Relaxed structures: Pmc21 ScAlN2(110) [wurtzite (10-10)] on Fm-3m HgF2(110)

2 cells of ScAlN2(110) on 3 of HgF2(110), with [1-10] along [1-1-2]; the film is strained by +0.0% and −2.8% in the plane and +1.5% along its normal. The learned potential PET-MAD placed the film on the substrate, for up to three pairs of terminations. DFT then relaxed up to 6 Å on each side of the interface, with the rest of the substrate held and the rest of the film rigid, and the same atoms of each slab alone.

The interface (28 Al, 72 F, 36 Hg, 56 N and 28 Sc atoms), relaxed in r2SCAN+rVV10:
220
Lattice="3.9174 5.54 0 -7.8347 5.54 0 0 0 56" pbc="T T F"
F 0.389 1.44 6.66
F -4.311 4.096 6.668
F -0.393 4.096 6.668
F -3.529 6.98 6.66
F 0.389 6.98 6.66
F -4.31 9.636 6.668
Hg -1.959 2.766 6.78
Hg -5.877 8.306 6.78
Hg -1.959 8.306 6.78
Hg -3.922 5.534 8.715
Hg -0.005 5.534 8.715
Hg 3.913 5.534 8.715
F -1.769 1.333 8.787
F -2.151 4.19 8.793
F 1.766 4.19 8.793
F -5.686 6.873 8.787
F -1.769 6.873 8.787
F -2.151 9.73 8.793
F 0.07 1.396 10.744
Hg -1.957 2.77 10.748
Hg 1.96 2.77 10.748
F -3.988 4.145 10.747
F -0.071 4.145 10.747
F -3.847 6.936 10.744
F 0.07 6.936 10.744
Hg -1.957 8.31 10.748
F -3.988 9.685 10.747
Hg 0 0 12.698
F -1.959 1.385 12.698
F -5.876 4.155 12.698
F -1.959 4.155 12.698
F 1.959 4.155 12.698
Hg -3.917 5.54 12.698
Hg 0 5.54 12.698
F -5.876 6.925 12.698
F -1.959 6.925 12.698
F 0 1.385 14.657
Hg -1.959 2.77 14.657
Hg 1.959 2.77 14.657
F -3.917 4.155 14.657
F 0 4.155 14.657
F -3.917 6.925 14.657
F 0 6.925 14.657
Hg -1.959 8.31 14.657
F -3.917 9.695 14.657
Hg 0 0 16.615
F -1.959 1.385 16.615
F -5.876 4.155 16.615
F -1.959 4.155 16.615
F 1.959 4.155 16.615
Hg -3.917 5.54 16.615
Hg 0 5.54 16.615
F -5.876 6.925 16.615
F -1.959 6.925 16.615
F 0 1.385 18.574
Hg -1.959 2.77 18.574
Hg 1.959 2.77 18.574
F -3.917 4.155 18.574
F 0 4.155 18.574
F -3.917 6.925 18.574
F 0 6.925 18.574
Hg -1.959 8.31 18.574
F -3.917 9.695 18.574
Hg 0 0 20.533
F -1.959 1.385 20.533
F -5.876 4.155 20.533
F -1.959 4.155 20.533
F 1.959 4.155 20.533
Hg -3.917 5.54 20.533
Hg 0 5.54 20.533
F -5.876 6.925 20.533
F -1.959 6.925 20.533
F 0 1.385 22.491
Hg -1.959 2.77 22.491
Hg 1.959 2.77 22.491
F -3.917 4.155 22.491
F 0 4.155 22.491
F -3.917 6.925 22.491
F 0 6.925 22.491
Hg -1.959 8.31 22.491
F -3.917 9.695 22.491
Hg 0.017 5.56 24.346
F 2.015 4.172 24.434
Hg -3.952 5.598 24.413
F -1.927 6.939 24.43
F -1.861 1.424 24.489
F -2.057 4.2 24.528
F -6.082 6.924 24.525
Hg -3.93 11.031 24.462
F -5.824 4.166 24.644
F -3.988 6.987 26.191
F 0.067 7.114 26.219
Hg -1.937 2.828 26.34
F 0.136 4.094 26.253
Hg -5.827 8.27 26.484
Hg -2.16 8.424 26.493
F -4.097 9.802 26.618
F -0.045 1.407 26.812
F -4.02 4.187 26.882
Hg -0.305 5.667 27.907
F -2.053 6.909 28.121
F -1.313 3.483 28.494
F -5.327 7.058 28.546
Hg -0.223 0.499 28.7
Hg -3.559 4.782 28.837
F -2.442 9.494 29.043
F 0.995 4.377 29.091
F 1.181 6.987 29.113
Sc -0.652 3.926 30.456
Sc -5.058 7.095 30.524
N 3.636 5.425 30.639
N -2.649 5.14 30.654
Al -2.751 9.692 30.747
Al 0.837 7.152 30.823
N -0.619 8.27 30.864
N 1.14 2.641 31.05
N -5.47 5.343 31.549
N -1.608 2.432 31.552
Sc 2.094 4.342 31.592
Sc -1.893 6.904 31.568
N -3.634 8.255 31.643
Al -0.035 1.416 31.734
Al -3.953 4.243 31.709
N 0.255 5.532 31.668
N 0.204 1.219 33.607
Sc -1.881 2.829 33.556
N -3.68 4.039 33.582
N 2.467 4.136 33.61
Sc -5.804 5.608 33.559
Al -0.013 5.711 33.587
N -1.501 6.873 33.613
Al -3.902 8.482 33.564
N 1.303 6.695 34.469
Al -1.003 8.428 34.521
N -2.584 9.451 34.462
Sc 1.124 2.912 34.555
N -0.638 4.189 34.619
Sc -2.825 5.695 34.597
Al 2.896 5.668 34.553
N -4.576 6.981 34.616
N 3.194 5.488 36.44
N -0.724 8.258 36.44
Al -0.931 4.391 36.53
Sc 1.077 7.038 36.467
Al -4.848 7.161 36.53
Sc -2.841 9.808 36.467
N 1.504 2.791 36.585
N -2.413 5.561 36.585
N 0.391 5.362 37.405
N -3.526 8.132 37.405
Sc 0.156 1.581 37.523
Sc -3.762 4.351 37.523
Al 1.987 4.357 37.461
Al -1.931 7.127 37.461
N -1.6 2.873 37.55
N -5.518 5.643 37.55
N 2.255 4.16 39.379
Sc 0.138 5.71 39.406
N -1.663 6.93 39.379
Sc -3.78 8.48 39.406
N 0.565 1.463 39.524
Al -1.87 3.063 39.469
N -3.352 4.233 39.524
Al -5.787 5.833 39.469
N -0.548 4.034 40.344
N -4.465 6.804 40.344
Al 1.048 3.029 40.4
Al -2.87 5.799 40.4
Sc 3.134 5.793 40.462
N 1.378 7.085 40.49
Sc -0.783 8.563 40.462
N -2.539 9.855 40.49
N 1.316 2.831 42.318
Sc -0.801 4.382 42.345
N -2.602 5.601 42.318
Sc -4.719 7.152 42.345
Al 1.108 7.275 42.408
Al -2.809 10.045 42.408
N 3.543 5.675 42.463
N -0.374 8.445 42.463
Al 0.108 1.701 43.34
N -1.487 2.706 43.284
Al -3.809 4.471 43.34
N -5.404 5.476 43.284
Sc 2.195 4.465 43.401
N 0.439 5.757 43.429
Sc -1.722 7.235 43.401
N -3.478 8.527 43.429
N 0.387 1.513 45.238
N -3.531 4.283 45.238
Sc -1.726 3.059 45.284
Sc -5.644 5.829 45.284
N 2.602 4.345 45.416
Al 0.183 5.95 45.353
N -1.315 7.115 45.416
Al -3.734 8.72 45.353
Al 3.091 5.946 46.231
N 1.494 6.937 46.229
Al -0.826 8.716 46.231
N -2.424 9.707 46.229
Sc 1.252 3.112 46.307
N -0.47 4.429 46.35
Sc -2.665 5.882 46.307
N -4.388 7.199 46.35
N 3.398 5.789 48.161
N -0.519 8.559 48.161
N 1.673 2.972 48.345
Al -0.724 4.603 48.328
N -2.244 5.742 48.345
Sc 1.253 7.294 48.273
Al -4.642 7.373 48.328
Sc -2.664 10.064 48.273
Al 2.068 4.673 48.811
Al -1.849 7.443 48.811
N -1.334 3.051 49.19
N 0.591 5.6 49.176
N -5.252 5.821 49.19
N -3.326 8.37 49.176
Sc 0.282 1.845 49.311
Sc -3.636 4.615 49.311

The strained slab of Pmc21 ScAlN2(110) [wurtzite (10-10)] alone (28 Al, 56 N and 28 Sc atoms), relaxed in r2SCAN+rVV10:
112
Lattice="3.9174 5.54 0 -7.8347 5.54 0 0 0 32" pbc="T T F"
Sc -1.021 4.191 6.627
Sc -4.941 6.962 6.626
N 1.231 2.525 6.769
N -2.684 5.293 6.769
N 3.383 5.406 6.769
N -0.537 8.177 6.769
Al 0.833 7.092 7.114
Al -3.081 9.86 7.114
Al -0.041 1.44 7.613
N -1.613 2.495 7.582
Al -3.958 4.211 7.613
N -5.529 5.267 7.583
Sc 2.003 4.219 7.667
Sc -1.916 6.988 7.667
N 0.229 5.464 7.773
N -3.689 8.233 7.774
N 0.215 1.26 9.587
Sc -1.887 2.848 9.616
N -3.702 4.029 9.587
Sc -5.805 5.619 9.616
N 2.425 4.112 9.711
Al -0.027 5.709 9.701
N -1.492 6.882 9.711
Al -3.945 8.479 9.701
N 1.317 6.704 10.518
N -2.6 9.474 10.518
Sc 1.087 2.904 10.644
Sc -2.83 5.674 10.644
Al 2.913 5.68 10.579
Al -1.004 8.45 10.579
N -0.664 4.192 10.696
N -4.582 6.962 10.696
N 3.188 5.495 12.505
Sc 1.071 7.046 12.532
N -0.73 8.265 12.505
Sc -2.847 9.816 12.532
Al -0.937 4.399 12.595
Al -4.854 7.169 12.595
N 1.498 2.799 12.65
N -2.419 5.569 12.65
Al 1.981 4.364 13.527
N 0.385 5.37 13.471
Al -1.937 7.134 13.527
N -3.532 8.139 13.471
Sc 0.15 1.589 13.588
N -1.606 2.881 13.616
Sc -3.768 4.359 13.588
N -5.524 5.651 13.616
N 2.249 4.167 15.444
N -1.669 6.937 15.444
Al -1.876 3.071 15.534
Sc 0.132 5.718 15.471
Al -5.793 5.841 15.534
Sc -3.786 8.488 15.471
N 0.559 1.471 15.59
N -3.358 4.24 15.59
N -0.554 4.042 16.41
N -4.471 6.812 16.41
Al 1.042 3.036 16.466
Al -2.876 5.806 16.466
Sc 3.128 5.801 16.527
Sc -0.789 8.571 16.527
N 1.372 7.093 16.555
N -2.545 9.863 16.555
N 1.31 2.839 18.383
Sc -0.807 4.39 18.411
N -2.608 5.609 18.383
Sc -4.725 7.16 18.411
N 3.537 5.682 18.529
Al 1.102 7.282 18.474
N -0.38 8.452 18.529
Al -2.815 10.052 18.474
N -1.493 2.713 19.349
N -5.41 5.483 19.349
Al 0.102 1.708 19.405
Al -3.815 4.478 19.405
Sc 2.189 4.472 19.466
N 0.433 5.765 19.494
Sc -1.728 7.242 19.466
N -3.484 8.535 19.494
N 0.381 1.521 21.303
Sc -1.732 3.067 21.349
N -3.537 4.291 21.303
Sc -5.65 5.837 21.349
Al 0.177 5.957 21.419
Al -3.74 8.727 21.419
N 2.596 4.353 21.481
N -1.321 7.123 21.481
Al 3.085 5.953 22.297
N 1.488 6.944 22.295
Al -0.832 8.723 22.297
N -2.429 9.714 22.295
Sc 1.246 3.12 22.372
N -0.476 4.437 22.415
Sc -2.671 5.89 22.372
N -4.394 7.207 22.415
N 3.392 5.797 24.226
N -0.525 8.567 24.226
Sc 1.247 7.302 24.338
Sc -2.67 10.072 24.338
N 1.667 2.98 24.41
Al -0.73 4.611 24.393
N -2.25 5.75 24.41
Al -4.648 7.381 24.393
Al 2.062 4.681 24.877
Al -1.855 7.451 24.877
N 0.585 5.608 25.241
N -3.332 8.378 25.241
N -1.34 3.059 25.255
N -5.258 5.829 25.255
Sc 0.276 1.853 25.376
Sc -3.642 4.623 25.376
